InPd4Bi2Sb (Imm2)

InPd4Bi2Sb was built from InPd4Sb3 (Imm2; itself a constructed crystal) by replacing 66.7% of the Sb by Bi in an ordered pattern.

Structure relaxed by r2SCAN in a DFT program. Relaxed separately: PBEsol and the machine-learned potential PET-MAD-S 1.6.

Computing times, on virtual CPUs of a shared AMD EPYC server
Method | k-points | One run
r2SCAN | 10×10×10 | 3.1 min on 2 CPUs
PBEsol | 10×10×10 | 3.8 min on 1 CPU
r2SCAN+SOC | 10×10×10 | 5.8 min on 6 CPUs
PET-MAD-S 1.6 | n/a | under 1 s on 1 CPU
PBEsol+DMFT (w2dynamics) | 8×8×8 | not given
One run is the wall time to compute the 8-atom cell from scratch, at fixed geometry with those k-points, plus any analysis of its bands, orbitals and charges, which differs between methods. DMFT's k-points and times are for primitive cells, which can have fewer atoms, and one run covers its bands and all the iterations of its loop.

The density of states is a broadened average over interpolated bands, and can be 20% or more from the value at the Fermi level itself.

Property | r2SCAN | PBEsol | PET-MAD-S 1.6
Formation energy (eV/atom) | −0.388 | −0.382 | −0.383
Volume per atom (Å³) | 21.40 | 20.93 | 21.52
Bulk modulus (GPa) | 104 | 111 | 92
Density of states within 0.4 eV of E_F (states/eV per atom) | 0.45 | 0.49 | n/a
Shear modulus (GPa) | 26 | 26 | 18
Debye temperature from elasticity (K) | 192 | 192 | 160

It has no band gap in r2SCAN. Dynamical mean-field theory (PBEsol+DMFT in w2dynamics; U = 5.1 eV and J = 0.7 eV on Pd d; a static U of 2 eV on Sb p) describes the paramagnet at 600 K. Such results depend on U and J, and some true Mott insulators stay metals. The paramagnet is a Fermi liquid. It has a mass enhancement of 1.0 and no large unscreened d moment.

At 0 K, PBEsol finds no imaginary vibration at the zone centre.

The crystal is orthorhombic (Imm2). Its primitive cell in POSCAR format:
InPd4Bi2Sb
1.0
4.1654 0 0
-2.0827 5.7505 3.5743
2.0827 -5.7505 3.5743
Pd In Sb Bi
4 1 1 2
Direct
0.8791 0.8774 0.1191
0.1209 0.1191 0.8774
0.6226 0.6043 0.3592
0.3774 0.3592 0.6043
0 0.6524 0.6524
0.5 0.157 0.157
0.7403 0.0642 0.5837
0.2597 0.5837 0.0642